Relaxed structures from a DFT study of Zn substituting for Ti at the (011) twin boundary in C54 TiSi2

They can include metastable forms and reference structures, such as a clean host or a free molecule. Learned potentials proposed many of the starting structures, and made any amorphous part.

A periodic cell (Si64Ti31Zn), relaxed in r2SCAN:
96
Lattice="9.5577 0 0 4.7789 8.228 8.5215 4.7789 -8.228 8.5215" pbc="T T T"
Ti 2.384 0 0.013
Ti 5.973 -2.043 2.13
Ti 10.749 -2.043 2.129
Si 3.584 -0.72 2.13
Si 8.361 -0.709 2.13
Si 5.976 0.725 2.131
Si 10.747 0.724 2.132
Ti 3.582 2.055 2.13
Ti 8.361 2.055 2.13
Ti 7.178 -4.101 4.26
Si 4.778 -2.773 4.262
Si 9.56 -2.788 4.259
Si 7.167 -1.323 4.263
Si 11.945 -1.325 4.262
Ti 4.781 0.001 4.25
Ti 9.557 0.014 4.268
Si 2.384 1.335 4.251
Si 7.165 1.338 4.258
Si 4.78 2.782 4.252
Si 9.555 2.779 4.258
Ti 7.164 4.108 4.268
Ti 5.976 -6.161 6.398
Si 8.358 -4.85 6.409
Si 13.132 -4.836 6.398
Si 5.974 -3.39 6.394
Si 10.744 -3.397 6.398
Ti 8.355 -2.065 6.386
Ti 13.134 -2.051 6.395
Si 5.965 -0.715 6.384
Si 10.752 -0.721 6.388
Si 3.578 0.74 6.376
Si 8.35 0.724 6.385
Ti 10.754 2.046 6.383
Ti 5.966 2.065 6.383
Si 3.587 3.377 6.375
Si 8.371 3.392 6.384
Si 5.969 4.838 6.39
Si 10.757 4.83 6.386
Ti 3.587 6.164 6.394
Ti 11.943 -8.212 8.516
Si 9.559 -6.894 8.531
Si 14.336 -6.89 8.524
Si 7.162 -5.447 8.533
Si 11.944 -5.447 8.525
Ti 4.779 -4.122 8.516
Ti 9.56 -4.107 8.535
Si 7.168 -2.788 8.521
Si 11.948 -2.789 8.52
Si 4.781 -1.324 8.523
Si 9.555 -1.339 8.522
Ti 7.149 0.012 8.525
Ti 11.957 -0.007 8.524
Si 4.788 1.281 8.481
Si 9.554 1.344 8.507
Si 7.167 2.772 8.508
Si 11.933 2.832 8.482
Ti 9.573 4.107 8.526
Ti 14.324 4.127 8.524
Si 11.941 5.441 8.523
Si 7.166 5.455 8.52
Si 9.554 6.904 8.523
Si 14.331 6.903 8.52
Si 10.657 0.647 10.62
Si 6.067 3.468 10.618
Si 10.754 -4.837 10.652
Si 15.526 -4.837 10.652
Si 8.36 -3.394 10.653
Si 13.14 -3.404 10.653
Ti 10.752 -2.074 10.651
Ti 15.528 -2.075 10.652
Si 13.142 -0.854 10.651
Si 8.361 -0.75 10.652
Si 6.063 0.647 10.685
Ti 8.361 2.057 10.651
Zn 13.142 2.06 10.655
Si 10.66 3.467 10.686
Si 8.362 4.865 10.653
Si 13.139 4.97 10.652
Ti 7.163 -4.107 12.772
Si 9.555 -2.788 12.782
Si 14.332 -2.787 12.784
Si 11.94 -1.324 12.781
Si 16.723 -1.339 12.783
Ti 9.573 0.011 12.781
Ti 14.323 -0.005 12.781
Si 11.933 1.281 12.824
Si 16.726 1.345 12.796
Si 9.553 2.771 12.797
Si 14.345 2.836 12.827
Ti 16.707 4.107 12.781
Ti 13.146 -2.052 14.908
Si 10.76 -0.714 14.919
Si 15.529 -0.723 14.915
Si 8.372 0.724 14.921
Si 13.143 0.738 14.93
Ti 15.525 2.045 14.919

A periodic cell (Si128Ti63Zn), relaxed in r2SCAN with the first 40 atoms held:
192
Lattice="9.5577 5.9227 0 -9.5577 5.9227 0 0 0 23.9105" pbc="T T T"
Ti -0.637 1.711 0
Ti -4.143 4.672 0
Ti 0.637 4.673 0
Ti 5.416 4.672 0
Ti -5.416 7.634 0
Ti -0.637 7.634 0
Ti 4.142 7.634 0
Ti 0.637 10.595 0
Si -3 2.649 1.154
Si 1.779 2.649 1.154
Si -6.558 5.611 1.154
Si -1.779 5.611 1.154
Si 3 5.611 1.154
Si 7.779 5.611 1.154
Si -3 8.572 1.154
Si 1.779 8.572 1.154
Si 0.604 0.649 1.992
Si -5.383 3.61 1.992
Si -0.604 3.61 1.992
Si 4.175 3.611 1.992
Si -4.175 6.572 1.992
Si 0.604 6.572 1.992
Si 5.383 6.572 1.992
Si -0.604 9.533 1.992
Si 0.604 0.649 21.918
Si -5.383 3.61 21.918
Si -0.604 3.61 21.918
Si 4.175 3.611 21.918
Si -4.175 6.572 21.918
Si 0.604 6.572 21.918
Si 5.383 6.572 21.918
Si -0.604 9.533 21.918
Si -3 2.649 22.756
Si 1.779 2.649 22.756
Si -6.558 5.611 22.756
Si -1.779 5.611 22.756
Si 3 5.611 22.756
Si 7.779 5.611 22.756
Si -3 8.572 22.756
Si 1.779 8.572 22.756
Ti -1.779 1.574 3.027
Ti -3.001 4.534 3.026
Ti 1.779 4.534 3.028
Ti 6.558 4.534 3.027
Ti -6.555 7.497 3.026
Ti -1.778 7.496 3.026
Ti 2.999 7.496 3.03
Ti 1.778 10.457 3.027
Si 0.591 2.503 3.975
Si -5.366 5.466 3.975
Si -0.589 5.467 3.977
Si 4.191 5.465 3.978
Si -4.188 8.429 3.979
Si 0.587 8.426 3.979
Si 5.366 8.43 3.979
Si -0.591 11.388 3.974
Si -1.789 3.515 5.016
Si 2.994 3.517 5.02
Si -7.767 6.478 5.015
Si -2.989 6.479 5.02
Si 1.786 6.482 5.026
Si 6.563 6.477 5.018
Si -1.785 9.44 5.024
Si 2.993 9.443 5.02
Ti -0.596 1.477 5.97
Ti -4.183 4.439 5.978
Ti 0.599 4.435 5.968
Ti 5.377 4.437 5.98
Ti -5.371 7.396 5.976
Ti -0.596 7.399 5.991
Ti 4.176 7.398 5.977
Ti 0.598 10.365 5.969
Si -2.994 2.397 6.923
Si 1.791 2.394 6.925
Si -6.567 5.357 6.922
Si -1.788 5.354 6.923
Si 2.991 5.352 6.927
Si 7.765 5.359 6.923
Si -2.985 8.318 6.933
Si 1.787 8.323 6.93
Si 0.596 0.451 7.958
Si -5.373 3.413 7.977
Si -0.587 3.396 7.957
Si 4.19 3.408 7.97
Si -4.186 6.368 7.977
Si 0.596 6.383 7.999
Si 5.367 6.372 7.978
Si -0.589 9.348 7.976
Ti -1.788 1.381 8.918
Ti -2.995 4.331 8.922
Ti 1.778 4.326 8.915
Ti 6.572 4.338 8.931
Ti -6.559 7.303 8.923
Ti -1.775 7.287 8.929
Ti 2.987 7.307 8.946
Ti 1.778 10.269 8.919
Si -0.595 5.163 9.863
Si 0.575 8.222 9.912
Si -0.59 11.208 9.929
Si 0.602 2.291 9.96
Si -5.391 5.256 9.954
Si 4.191 5.253 9.955
Si -4.17 8.244 9.963
Si 5.385 8.212 9.957
Si -1.797 3.244 10.809
Si 2.99 3.261 10.802
Si -7.77 6.222 10.8
Si -3.104 6.208 10.768
Si 1.86 6.15 10.796
Si 6.575 6.211 10.803
Si -1.692 9.235 10.808
Si 2.99 9.19 10.807
Ti -0.626 1.229 11.956
Ti -4.135 4.19 11.955
Ti 0.633 4.168 11.956
Ti 5.433 4.17 11.956
Zn -0.702 6.769 11.956
Ti -5.398 7.179 11.956
Ti 4.144 7.162 11.956
Ti 0.618 10.149 11.955
Si -1.796 3.245 13.101
Si 2.991 3.263 13.109
Si -7.77 6.22 13.112
Si -3.104 6.207 13.145
Si 1.858 6.151 13.115
Si 6.574 6.211 13.109
Si -1.692 9.236 13.106
Si 2.99 9.191 13.104
Si -4.17 8.244 13.949
Si 0.602 2.29 13.953
Si -5.392 5.257 13.957
Si 4.189 5.254 13.956
Si 0.575 8.222 13.999
Si 5.385 8.212 13.955
Si -0.591 11.209 13.979
Si -0.595 5.164 14.051
Ti -1.789 1.382 14.991
Ti -2.997 4.33 14.99
Ti 1.778 4.326 14.997
Ti 6.571 4.339 14.981
Ti -6.559 7.304 14.987
Ti -1.775 7.288 14.981
Ti 2.986 7.309 14.964
Ti 1.777 10.267 14.993
Si -5.373 3.412 15.934
Si 4.189 3.407 15.942
Si -4.186 6.367 15.935
Si 0.597 6.384 15.913
Si 5.367 6.373 15.934
Si -0.59 9.347 15.935
Si 0.596 0.45 15.955
Si -0.588 3.395 15.953
Si -2.995 2.397 16.987
Si 1.79 2.396 16.985
Si -6.567 5.356 16.99
Si -1.789 5.353 16.988
Si 2.991 5.352 16.985
Si 7.764 5.358 16.988
Si -2.987 8.319 16.976
Si 1.786 8.323 16.981
Ti -0.597 1.475 17.942
Ti -4.182 4.441 17.931
Ti 0.598 4.437 17.94
Ti 5.376 4.439 17.928
Ti -5.371 7.396 17.935
Ti -0.597 7.398 17.921
Ti 4.176 7.396 17.936
Ti 0.598 10.367 17.94
Si -1.789 3.514 18.896
Si 2.994 3.517 18.89
Si -7.768 6.48 18.895
Si -2.99 6.481 18.89
Si 1.787 6.483 18.884
Si 6.563 6.476 18.892
Si -1.786 9.44 18.888
Si 2.993 9.443 18.891
Si 0.592 2.504 19.935
Si -5.366 5.467 19.934
Si -0.589 5.469 19.931
Si 4.191 5.466 19.932
Si -4.189 8.43 19.932
Si 0.586 8.428 19.932
Si 5.366 8.431 19.931
Si -0.59 11.388 19.936
Ti -1.779 1.574 20.883
Ti -3.001 4.534 20.886
Ti 1.779 4.534 20.884
Ti 6.558 4.533 20.885
Ti -6.555 7.498 20.884
Ti -1.778 7.496 20.883
Ti 3 7.497 20.88
Ti 1.778 10.456 20.885

A periodic cell (Si128Ti63Zn), relaxed in r2SCAN with the first 40 atoms held:
192
Lattice="9.5577 5.9227 0 -9.5577 5.9227 0 0 0 23.9105" pbc="T T T"
Ti -0.637 1.711 0
Ti -4.143 4.672 0
Ti 0.637 4.673 0
Ti 5.416 4.672 0
Ti -5.416 7.634 0
Ti -0.637 7.634 0
Ti 4.142 7.634 0
Ti 0.637 10.595 0
Si -3 2.649 1.154
Si 1.779 2.649 1.154
Si -6.558 5.611 1.154
Si -1.779 5.611 1.154
Si 3 5.611 1.154
Si 7.779 5.611 1.154
Si -3 8.572 1.154
Si 1.779 8.572 1.154
Si 0.604 0.649 1.992
Si -5.383 3.61 1.992
Si -0.604 3.61 1.992
Si 4.175 3.611 1.992
Si -4.175 6.572 1.992
Si 0.604 6.572 1.992
Si 5.383 6.572 1.992
Si -0.604 9.533 1.992
Si 0.604 0.649 21.918
Si -5.383 3.61 21.918
Si -0.604 3.61 21.918
Si 4.175 3.611 21.918
Si -4.175 6.572 21.918
Si 0.604 6.572 21.918
Si 5.383 6.572 21.918
Si -0.604 9.533 21.918
Si -3 2.649 22.756
Si 1.779 2.649 22.756
Si -6.558 5.611 22.756
Si -1.779 5.611 22.756
Si 3 5.611 22.756
Si 7.779 5.611 22.756
Si -3 8.572 22.756
Si 1.779 8.572 22.756
Ti -1.777 1.577 3.022
Ti -3 4.534 3.021
Ti 1.783 4.532 3.029
Ti 6.559 4.536 3.039
Ti -6.556 7.497 3.03
Ti -1.775 7.492 3.018
Ti 3.002 7.496 3.03
Ti 1.773 10.457 3.026
Si 0.589 2.502 3.97
Si -5.37 5.464 3.97
Si -0.586 5.463 3.971
Si 4.197 5.466 3.979
Si -4.187 8.423 3.97
Si 0.59 8.424 3.974
Si 5.364 8.431 3.969
Si -0.59 11.394 3.976
Si -1.785 3.525 5.011
Si 2.996 3.513 5.022
Si -7.773 6.485 5.029
Si -2.988 6.458 5
Si 1.787 6.477 5.013
Si 6.564 6.501 5.027
Si -1.779 9.441 5.032
Si 2.99 9.447 5.025
Ti -0.595 1.49 5.978
Ti -4.191 4.437 5.975
Ti 0.592 4.439 5.976
Ti 5.391 4.429 5.977
Ti -5.37 7.384 5.968
Ti -0.594 7.384 5.965
Ti 4.191 7.402 5.971
Ti 0.588 10.362 5.992
Si -2.986 8.208 6.822
Si -2.983 2.398 6.909
Si 1.784 2.389 6.925
Si -6.563 5.347 6.93
Si -1.793 5.352 6.936
Si 2.982 5.38 6.929
Si 7.802 5.355 6.853
Si 1.799 8.302 6.92
Si 4.081 3.375 7.884
Si -0.488 9.248 7.948
Si 0.591 0.454 7.971
Si -5.363 3.405 7.979
Si -0.591 3.406 7.974
Si -4.199 6.384 8.001
Si 0.577 6.367 7.981
Si 5.363 6.454 8.004
Zn 6.48 4.243 8.706
Ti -1.782 1.391 8.934
Ti -3.002 4.335 8.933
Ti 1.79 4.341 8.932
Ti -6.544 7.314 8.941
Ti -1.793 7.308 8.935
Ti 3.014 7.286 8.932
Ti 1.771 10.263 8.935
Si 0.594 2.309 9.973
Si -5.385 5.262 9.983
Si -0.608 5.273 9.978
Si 4.091 5.296 10.047
Si -4.184 8.172 9.992
Si 0.607 8.226 9.992
Si 5.386 8.212 9.981
Si -0.551 11.233 9.985
Si 2.993 3.247 10.813
Si -1.788 3.268 10.817
Si -7.778 6.232 10.819
Si -3.003 6.205 10.821
Si 1.776 6.229 10.819
Si 6.567 6.222 10.832
Si -1.831 9.241 10.798
Si 2.996 9.189 10.815
Ti -0.645 1.249 11.974
Ti -4.155 4.194 11.978
Ti 0.627 4.205 11.969
Ti 5.41 4.208 11.975
Ti -5.421 7.151 11.979
Ti -0.65 7.169 11.965
Ti 4.145 7.179 11.981
Ti 0.611 10.119 11.955
Si -1.78 3.272 13.127
Si 2.996 3.264 13.119
Si -7.804 6.225 13.127
Si -3.013 6.23 13.12
Si 1.772 6.228 13.123
Si 6.549 6.25 13.132
Si -1.776 9.188 13.112
Si 2.987 9.197 13.122
Si 0.597 2.307 13.966
Si -5.392 5.265 13.965
Si -0.613 5.271 13.956
Si 4.168 5.27 13.964
Si -4.184 8.226 13.963
Si 0.596 8.219 13.966
Si 5.371 8.235 13.979
Si -0.619 11.192 13.958
Ti -1.781 1.388 15.001
Ti -3.006 4.345 14.996
Ti 1.775 4.342 14.992
Ti 6.549 4.343 14.98
Ti -6.565 7.305 14.986
Ti -1.785 7.303 14.992
Ti 2.992 7.309 14.988
Ti 1.765 10.263 14.997
Si 0.584 0.451 15.943
Si -0.595 3.412 15.949
Si 4.183 3.409 15.946
Si -4.196 6.371 15.946
Si 0.584 6.372 15.943
Si 5.364 6.371 15.948
Si -0.599 9.334 15.94
Si -5.378 3.408 15.95
Si -2.998 2.401 16.988
Si 1.784 2.398 16.986
Si -6.573 5.363 16.985
Si -1.792 5.36 16.987
Si 2.986 5.36 16.986
Si 7.763 5.357 16.986
Si -2.996 8.323 16.984
Si 1.782 8.319 16.987
Ti -0.601 1.476 17.94
Ti -4.188 4.442 17.937
Ti 0.593 4.442 17.937
Ti 5.37 4.441 17.937
Ti -5.379 7.399 17.942
Ti -0.601 7.399 17.94
Ti 4.178 7.398 17.944
Ti 0.591 10.364 17.934
Si -1.79 3.519 18.894
Si 2.989 3.518 18.893
Si -7.774 6.48 18.892
Si -2.994 6.481 18.893
Si 1.785 6.481 18.892
Si 6.562 6.48 18.892
Si -1.79 9.442 18.892
Si 2.988 9.442 18.892
Si 0.588 2.507 19.933
Si -5.37 5.467 19.936
Si -0.592 5.467 19.935
Si 4.188 5.468 19.935
Si -4.191 8.431 19.934
Si 0.588 8.429 19.934
Si 5.367 8.431 19.934
Si -0.592 11.389 19.934
Ti -1.779 1.574 20.884
Ti -3.002 4.534 20.888
Ti 1.777 4.534 20.887
Ti 6.556 4.533 20.887
Ti -6.558 7.498 20.883
Ti -1.779 7.498 20.884
Ti 2.999 7.497 20.884
Ti 1.777 10.456 20.887

A slab (Si128Ti63Zn), relaxed in r2SCAN with the first 40 atoms held:
192
Lattice="9.5577 5.9227 0 -9.5577 5.9227 0 0 0 36.36" pbc="T T F"
Si 0.636 0.672 14.702
Si -5.349 3.63 14.705
Si -0.57 3.63 14.705
Si 4.209 3.63 14.705
Si -4.143 6.595 14.702
Si 0.636 6.595 14.702
Si 5.415 6.595 14.702
Si -0.57 9.553 14.705
Si -2.964 2.669 15.547
Si 1.815 2.669 15.547
Si -6.527 5.633 15.548
Si -1.748 5.633 15.548
Si 3.031 5.633 15.548
Si 7.81 5.633 15.548
Si -2.964 8.592 15.547
Si 1.815 8.592 15.547
Ti -0.604 1.732 16.701
Ti -4.108 4.691 16.7
Ti 0.671 4.692 16.7
Ti 5.45 4.691 16.7
Ti -5.383 7.656 16.701
Ti -0.604 7.655 16.701
Ti 4.175 7.655 16.701
Ti 0.671 10.614 16.7
Si -2.963 2.673 17.856
Si 1.816 2.673 17.856
Si -6.526 5.635 17.856
Si -1.747 5.635 17.856
Si 3.032 5.635 17.856
Si 7.811 5.635 17.856
Si -2.963 8.596 17.856
Si 1.816 8.596 17.856
Si 0.637 0.671 18.694
Si -5.348 3.632 18.695
Si -0.569 3.632 18.695
Si 4.21 3.632 18.695
Si -4.142 6.594 18.694
Si 0.637 6.594 18.694
Si 5.416 6.594 18.694
Si -0.569 9.555 18.695
Si -0.214 3.078 6.499
Si 4.565 3.078 6.499
Si -0.214 9.001 6.499
Si 4.565 9.001 6.499
Si -5.43 5.34 6.906
Si -0.651 5.34 6.906
Si 4.128 5.34 6.906
Si -0.651 11.263 6.906
Ti -2.95 4.286 7.747
Ti 1.828 4.286 7.747
Ti 6.607 4.286 7.747
Ti 1.828 10.209 7.747
Ti -1.768 1.413 7.801
Ti -6.547 7.336 7.801
Ti -1.768 7.336 7.801
Ti 3.011 7.336 7.801
Si -8.89 6.335 8.734
Si -4.111 6.335 8.734
Si 0.668 6.335 8.734
Si 5.447 6.335 8.734
Si -5.333 3.397 8.818
Si -0.554 3.397 8.818
Si 4.225 3.397 8.818
Si -0.554 9.32 8.818
Si -2.967 2.441 9.727
Si 1.812 2.441 9.727
Si -6.502 5.354 9.726
Si -1.723 5.354 9.726
Si 3.056 5.354 9.726
Si 7.835 5.354 9.726
Si -2.967 8.363 9.727
Si 1.812 8.363 9.727
Ti -0.564 1.477 10.704
Ti -4.131 4.471 10.729
Ti 0.648 4.471 10.728
Ti 5.426 4.471 10.729
Ti -5.343 7.4 10.703
Ti -0.564 7.4 10.703
Ti 4.215 7.4 10.704
Ti 0.648 10.394 10.728
Si -1.752 3.527 11.686
Si 3.026 3.527 11.686
Si -7.726 6.507 11.669
Si -2.947 6.507 11.669
Si 1.831 6.507 11.669
Si 6.61 6.507 11.669
Si -1.753 9.45 11.686
Si 3.026 9.45 11.686
Si 0.622 2.517 12.719
Si -5.333 5.481 12.723
Si -0.554 5.48 12.723
Si 4.224 5.48 12.723
Si -4.157 8.44 12.719
Si 0.622 8.44 12.719
Si 5.4 8.44 12.719
Si -0.554 11.403 12.723
Ti -1.749 1.593 13.671
Ti -2.965 4.554 13.672
Ti 1.814 4.553 13.672
Ti 6.593 4.554 13.672
Ti -6.528 7.516 13.67
Ti -1.749 7.516 13.671
Ti 3.03 7.516 13.67
Ti 1.814 10.476 13.672
Ti -1.744 1.594 19.73
Ti -2.967 4.557 19.727
Ti 1.812 4.556 19.725
Ti 6.595 4.557 19.73
Ti -6.524 7.519 19.727
Ti -1.744 7.519 19.731
Ti 3.033 7.517 19.727
Ti 1.813 10.478 19.726
Si 0.623 2.532 20.683
Si -5.335 5.493 20.682
Si -0.557 5.484 20.679
Si 4.224 5.489 20.681
Si 5.401 8.448 20.681
Si -4.157 8.453 20.68
Si 0.623 8.453 20.687
Si -0.552 11.405 20.684
Si -1.761 3.541 21.726
Si 3.019 3.541 21.723
Si -7.74 6.501 21.716
Si -2.958 6.501 21.724
Si 1.818 6.491 21.716
Si 6.599 6.497 21.725
Si -1.756 9.467 21.737
Si 3.023 9.458 21.718
Ti -0.568 1.503 22.672
Ti -4.151 4.458 22.676
Ti 0.62 4.459 22.683
Ti 5.404 4.46 22.683
Ti -5.339 7.428 22.675
Ti -0.569 7.413 22.676
Ti 4.214 7.417 22.677
Ti 0.627 10.389 22.704
Si -2.954 2.414 23.639
Si 1.822 2.42 23.629
Si -6.527 5.401 23.62
Si -1.765 5.377 23.645
Si 3.014 5.378 23.635
Si -2.962 8.342 23.641
Si 1.818 8.335 23.619
Si 7.798 5.389 23.654
Si 0.613 0.486 24.676
Si -5.339 3.432 24.668
Si -0.565 3.427 24.693
Si 4.218 3.445 24.692
Si -4.147 6.379 24.663
Si 0.62 6.378 24.673
Si 5.41 6.379 24.674
Si -0.572 9.375 24.715
Ti 1.817 4.337 25.648
Ti -6.534 7.338 25.634
Ti -1.757 7.332 25.64
Ti 3.027 7.324 25.618
Ti 1.821 10.268 25.561
Ti -1.749 1.393 25.653
Ti -2.961 4.331 25.663
Ti 6.604 4.349 25.676
Si 0.666 2.291 26.646
Si -5.371 5.323 26.624
Si -0.58 5.305 26.637
Si -4.141 8.217 26.647
Si 0.666 8.202 26.595
Si 5.432 8.207 26.625
Si 4.187 5.306 26.66
Si -0.503 11.19 26.674
Si -7.784 6.193 27.498
Si -2.972 6.24 27.541
Si 1.833 6.245 27.509
Si 3.085 9.238 27.505
Si -1.72 3.271 27.649
Si 3.028 3.261 27.631
Si 6.585 6.249 27.577
Si -1.826 9.184 27.63
Ti -4.164 4.229 28.535
Ti -0.54 1.218 28.642
Ti 0.628 4.299 28.58
Ti 5.368 4.253 28.59
Ti -5.415 7.098 28.607
Ti -0.609 7.184 28.62
Ti 4.118 7.233 28.597
Si 1.54 8.464 29.171
Zn -0.091 10.392 29.304
Si -3.017 2.192 29.449
Si 1.753 2.328 29.518
Si -3.111 8.156 29.489
Si -2.613 5.891 29.849
Si -7.552 5.959 29.834
Si 7.042 5.816 29.861
Si 1.894 6.237 29.864

A slab (Si128Ti63Zn), relaxed in r2SCAN with the first 40 atoms held:
192
Lattice="9.5577 5.9227 0 -9.5577 5.9227 0 0 0 36.36" pbc="T T F"
Si 0.636 0.672 14.702
Si -5.349 3.63 14.705
Si -0.57 3.63 14.705
Si 4.209 3.63 14.705
Si -4.143 6.595 14.702
Si 0.636 6.595 14.702
Si 5.415 6.595 14.702
Si -0.57 9.553 14.705
Si -2.964 2.669 15.547
Si 1.815 2.669 15.547
Si -6.527 5.633 15.548
Si -1.748 5.633 15.548
Si 3.031 5.633 15.548
Si 7.81 5.633 15.548
Si -2.964 8.592 15.547
Si 1.815 8.592 15.547
Ti -0.604 1.732 16.701
Ti -4.108 4.691 16.7
Ti 0.671 4.692 16.7
Ti 5.45 4.691 16.7
Ti -5.383 7.656 16.701
Ti -0.604 7.655 16.701
Ti 4.175 7.655 16.701
Ti 0.671 10.614 16.7
Si -2.963 2.673 17.856
Si 1.816 2.673 17.856
Si -6.526 5.635 17.856
Si -1.747 5.635 17.856
Si 3.032 5.635 17.856
Si 7.811 5.635 17.856
Si -2.963 8.596 17.856
Si 1.816 8.596 17.856
Si 0.637 0.671 18.694
Si -5.348 3.632 18.695
Si -0.569 3.632 18.695
Si 4.21 3.632 18.695
Si -4.142 6.594 18.694
Si 0.637 6.594 18.694
Si 5.416 6.594 18.694
Si -0.569 9.555 18.695
Si -0.214 3.078 6.498
Si 4.566 3.077 6.498
Si -0.213 9.001 6.498
Si 4.565 9.001 6.499
Si -5.43 5.34 6.906
Si -0.651 5.34 6.906
Si 4.128 5.34 6.906
Si -0.651 11.263 6.906
Ti -2.95 4.286 7.746
Ti 1.828 4.286 7.747
Ti 6.607 4.286 7.746
Ti 1.829 10.209 7.747
Ti -1.767 1.413 7.801
Ti -6.547 7.336 7.801
Ti -1.768 7.336 7.801
Ti 3.012 7.336 7.801
Si -8.889 6.335 8.734
Si -4.111 6.335 8.734
Si 0.668 6.335 8.734
Si 5.447 6.335 8.734
Si -5.333 3.397 8.818
Si -0.554 3.397 8.818
Si 4.225 3.397 8.818
Si -0.554 9.32 8.818
Si -2.967 2.441 9.727
Si 1.812 2.441 9.727
Si -6.502 5.354 9.726
Si -1.723 5.354 9.725
Si 3.056 5.354 9.726
Si 7.835 5.354 9.726
Si -2.967 8.364 9.727
Si 1.812 8.364 9.727
Ti -0.564 1.477 10.703
Ti -4.131 4.471 10.728
Ti 0.648 4.471 10.728
Ti 5.427 4.471 10.728
Ti -5.343 7.4 10.703
Ti -0.564 7.4 10.703
Ti 4.215 7.4 10.703
Ti 0.648 10.394 10.728
Si -1.753 3.527 11.686
Si 3.026 3.527 11.686
Si -7.726 6.507 11.668
Si -2.947 6.507 11.668
Si 1.832 6.507 11.668
Si 6.61 6.507 11.668
Si -1.753 9.45 11.686
Si 3.026 9.45 11.686
Si 0.622 2.517 12.719
Si -5.333 5.481 12.723
Si -0.554 5.48 12.723
Si 4.224 5.481 12.723
Si -4.157 8.44 12.719
Si 0.621 8.44 12.719
Si 5.4 8.441 12.719
Si -0.554 11.404 12.723
Ti -1.749 1.593 13.67
Ti -2.965 4.554 13.671
Ti 1.814 4.553 13.672
Ti 6.593 4.554 13.672
Ti -6.528 7.516 13.67
Ti -1.749 7.516 13.67
Ti 3.03 7.516 13.671
Ti 1.814 10.476 13.672
Ti -1.744 1.595 19.729
Ti -2.968 4.556 19.727
Ti 1.813 4.556 19.727
Ti 6.593 4.556 19.731
Ti -6.524 7.518 19.729
Ti -1.744 7.52 19.732
Ti 3.035 7.517 19.726
Ti 1.813 10.479 19.727
Si 0.624 2.529 20.679
Si -5.335 5.491 20.684
Si -0.555 5.487 20.679
Si 4.224 5.49 20.681
Si 5.399 8.45 20.68
Si -4.157 8.45 20.684
Si 0.625 8.453 20.684
Si -0.553 11.408 20.682
Si -1.757 3.541 21.721
Si 3.025 3.537 21.72
Si -7.738 6.499 21.722
Si -2.957 6.5 21.724
Si 1.823 6.494 21.716
Si 6.6 6.503 21.722
Si -1.756 9.468 21.735
Si 3.025 9.459 21.721
Ti -0.565 1.501 22.67
Ti -4.148 4.462 22.68
Ti 0.627 4.461 22.679
Ti 5.409 4.462 22.679
Ti -5.341 7.418 22.681
Ti -0.565 7.419 22.673
Ti 4.217 7.417 22.68
Ti 0.626 10.384 22.694
Si -2.953 2.419 23.628
Si 1.826 2.427 23.628
Si -6.536 5.38 23.628
Si -1.76 5.382 23.642
Si 3.02 5.383 23.639
Si 7.792 5.392 23.643
Si -2.962 8.34 23.64
Si 1.822 8.343 23.628
Si 0.624 0.475 24.667
Si -5.332 3.434 24.686
Si -0.566 3.432 24.671
Si 4.227 3.43 24.679
Si -4.145 6.376 24.672
Si 0.614 6.37 24.66
Si 5.421 6.386 24.679
Si -0.57 9.382 24.704
Ti -1.759 1.424 25.647
Ti -6.532 7.326 25.619
Ti -1.759 7.338 25.645
Ti 3.037 7.328 25.623
Ti 1.827 10.258 25.61
Ti -2.953 4.33 25.651
Ti 6.622 4.342 25.674
Ti 1.821 4.357 25.655
Si 0.638 8.159 26.536
Si 0.635 2.319 26.633
Si -5.382 5.287 26.623
Si -0.602 5.291 26.637
Si 4.216 5.276 26.598
Si -0.555 11.251 26.612
Si -4.134 8.234 26.654
Si 5.427 8.215 26.67
Si -2.985 6.244 27.541
Si -7.764 6.276 27.512
Si 1.814 6.293 27.512
Si 3.016 3.279 27.632
Si 6.619 6.238 27.562
Si 3.114 9.172 27.593
Si -1.747 3.288 27.657
Si -1.759 9.224 27.675
Zn 0.715 9.991 28.445
Ti -0.562 1.252 28.634
Ti -4.223 4.28 28.584
Ti 0.65 4.277 28.57
Ti 5.346 4.268 28.619
Ti -5.395 7.136 28.612
Ti -0.606 7.139 28.585
Ti 4.2 7.067 28.667
Si -3.081 2.321 29.493
Si -3.046 8.151 29.455
Si 1.823 2.261 29.554
Si 3.005 4.53 29.742
Si -7.427 5.823 29.788
Si -2.541 5.871 29.828
Si 1.719 6.516 29.819
Si 6.881 5.996 29.885
